Relaxed structures from a DFT study of Hf(N(CH3)2)Cp adsorbed on Si-terminated HfSi(210) (axes b < c < a)

They can include metastable forms and reference structures, such as a clean host or a free molecule. Learned potentials proposed many of the starting structures, and made any amorphous part.

A slab (C7H11Hf25NSi24), relaxed in rev-vdW-DF2 with the first 20 atoms held:
68
Lattice="11.48 0 0 -4.7718 9.3161 0 0 0 25" pbc="T T F"
Si 0.788 1.233 6
Si 4.815 4.577 6
Si -1.598 5.891 6
Si 2.429 9.235 6
Hf 9.566 1.217 6.156
Hf 3.223 2.393 6.156
Hf 7.18 5.875 6.156
Hf 0.837 7.051 6.156
Hf 6.514 2.595 6.669
Hf 0.172 3.771 6.669
Hf 4.129 7.253 6.669
Hf -2.214 8.428 6.669
Si 4.923 0.411 6.825
Si 8.95 3.754 6.825
Si 2.537 5.069 6.825
Si 6.564 8.412 6.825
Si 2.329 3.303 8.543
Si 7.395 4.618 8.543
Si -0.057 7.961 8.543
Si 5.009 9.276 8.543
Hf 4.687 4.638 8.732
Hf 2.307 9.245 8.741
Hf 0.736 1.112 8.754
Hf -1.657 5.77 8.758
Hf 4.025 1.323 9.233
Hf 9.189 2.481 9.235
Hf 1.648 6.005 9.235
Si 0.073 3.769 9.336
Hf 6.783 7.146 9.258
Si -2.322 8.416 9.346
Si 6.477 2.492 9.361
Si 4.068 7.188 9.402
Si 4.912 3.303 11.044
Hf 2.233 3.359 11.194
Hf 7.301 4.529 11.226
Hf -0.165 8.003 11.183
Hf 4.976 9.21 11.2
Si -0.137 2.091 11.324
Si -2.559 6.732 11.353
Si 2.559 8.002 11.372
Hf 1.558 0.071 11.612
Hf -0.801 4.755 11.606
Hf 4.368 5.838 11.704
Hf 6.734 1.278 11.8
Si 9.066 2.579 11.996
Si 1.559 5.886 12.016
Si 3.931 1.229 12.104
Si 6.634 7.239 12.066
Hf 5.15 3.233 13.611
H 3.886 6.271 14.024
N 6.559 1.59 14.102
H 0.434 9.257 14.254
H 2.204 4.189 14.43
C 4.14 5.317 14.522
H 7.997 3.096 14.599
C 6.07 0.367 14.779
H 8.585 1.432 14.781
C 3.21 4.275 14.833
H 2.095 8.917 14.817
C 7.7 2.082 14.907
C 5.326 5.081 15.285
H 6.212 5.712 15.273
C 3.833 3.386 15.739
H 5.769 0.592 15.822
H 7.436 2.096 15.981
C 5.136 3.892 16.029
H 3.391 2.48 16.149
H 5.857 3.442 16.706

A slab (C7H11Hf25NSi24), relaxed in rev-vdW-DF2 with the first 20 atoms held:
68
Lattice="11.48 0 0 -4.7718 9.3161 0 0 0 25" pbc="T T F"
Si 0.788 1.233 6
Si 4.815 4.577 6
Si -1.598 5.891 6
Si 2.429 9.235 6
Hf 9.566 1.217 6.156
Hf 3.223 2.393 6.156
Hf 7.18 5.875 6.156
Hf 0.837 7.051 6.156
Hf 6.514 2.595 6.669
Hf 0.172 3.771 6.669
Hf 4.129 7.253 6.669
Hf -2.214 8.428 6.669
Si 4.923 0.411 6.825
Si 8.95 3.754 6.825
Si 2.537 5.069 6.825
Si 6.564 8.412 6.825
Si 2.329 3.303 8.543
Si 7.395 4.618 8.543
Si -0.057 7.961 8.543
Si 5.009 9.276 8.543
Hf 2.302 9.3 8.73
Hf 0.734 1.106 8.75
Hf 4.691 4.59 8.766
Hf -1.653 5.768 8.755
Hf 4.03 1.343 9.229
Hf 9.17 2.483 9.246
Hf 1.643 5.986 9.246
Hf 6.802 7.14 9.241
Si 0.069 3.759 9.345
Si 4.082 7.158 9.341
Si -2.314 8.422 9.334
Si 6.453 2.526 9.428
Si 2.522 7.986 11.057
Hf 2.235 3.343 11.186
Hf 7.369 4.535 11.2
Hf -0.157 8.003 11.178
Hf 4.948 9.164 11.225
Si -0.162 2.068 11.334
Si -2.523 6.736 11.339
Si 4.96 3.331 11.409
Hf 1.578 0.082 11.602
Hf -0.817 4.725 11.615
Hf 4.33 5.931 11.675
Hf 6.743 1.153 11.851
Si 3.931 1.219 12.01
Si 9.041 2.564 12.033
Si 6.682 7.207 12.011
Si 1.57 5.86 12.12
Hf 2.743 7.869 13.659
H 5.034 5.535 13.907
N 6.683 0.573 14.079
H 0.559 8.227 14.269
H 4.565 0.463 14.483
C 4.367 6.232 14.457
H 8.226 1.913 14.633
H 5.699 8.023 14.722
C 0.745 9.261 14.702
H 2.59 4.954 14.949
C 7.222 1.617 14.968
H 6.579 2.516 14.964
C 4.788 7.498 14.994
C 3.151 5.87 15.117
H 0.871 9.158 15.794
C 3.816 7.919 15.93
H 7.285 1.254 16.011
C 2.801 6.92 15.998
H 3.842 8.845 16.498
H 1.911 6.952 16.624

A slab (C7H11Hf25NSi24), relaxed in rev-vdW-DF2 with the first 20 atoms held:
68
Lattice="11.48 0 0 -4.7718 9.3161 0 0 0 25" pbc="T T F"
Si 0.788 1.233 6
Si 4.815 4.577 6
Si -1.598 5.891 6
Si 2.429 9.235 6
Hf 9.566 1.217 6.156
Hf 3.223 2.393 6.156
Hf 7.18 5.875 6.156
Hf 0.837 7.051 6.156
Hf 6.514 2.595 6.669
Hf 0.172 3.771 6.669
Hf 4.129 7.253 6.669
Hf -2.214 8.428 6.669
Si 4.923 0.411 6.825
Si 8.95 3.754 6.825
Si 2.537 5.069 6.825
Si 6.564 8.412 6.825
Si 2.329 3.303 8.543
Si 7.395 4.618 8.543
Si -0.057 7.961 8.543
Si 5.009 9.276 8.543
Hf 0.738 1.099 8.747
Hf 4.684 4.617 8.752
Hf -1.652 5.77 8.766
Hf 2.302 9.264 8.771
Hf 4.044 1.335 9.281
Hf 9.17 2.484 9.254
Si 0.058 3.762 9.332
Hf 1.654 5.997 9.279
Hf 6.795 7.149 9.254
Si 6.458 2.527 9.353
Si 4.073 7.182 9.398
Si -2.297 8.42 9.359
Hf 2.212 3.308 11.062
Hf 7.374 4.528 11.184
Hf -0.143 8.011 11.216
Hf 4.98 9.189 11.191
Si -0.169 2.059 11.3
Si 4.93 3.337 11.291
Si -2.516 6.729 11.356
Si 2.571 7.98 11.368
Hf 1.603 0.105 11.629
Hf 6.73 1.253 11.627
Hf -0.769 4.721 11.636
Hf 4.381 5.89 11.803
Si 9.033 2.544 12.085
Si 1.62 5.801 12.138
Si 6.696 7.233 12.056
Si 3.994 1.245 12.184
Hf 2.842 3.867 13.781
N 4.385 5.38 14.064
H 5.48 3.554 14.272
H 6.483 5.01 14.312
H 3.381 7.218 14.406
H -0.287 3.624 14.532
C 5.503 4.603 14.632
H 1.091 1.334 14.698
C 4.203 6.625 14.833
H 5.124 7.235 14.808
C 0.678 3.506 15.023
C 1.398 2.288 15.122
C 1.409 4.513 15.715
H 5.464 4.596 15.737
H 1.116 5.554 15.821
C 2.583 2.534 15.868
H 3.964 6.406 15.891
H 3.345 1.798 16.115
C 2.585 3.909 16.24
H 3.344 4.405 16.84
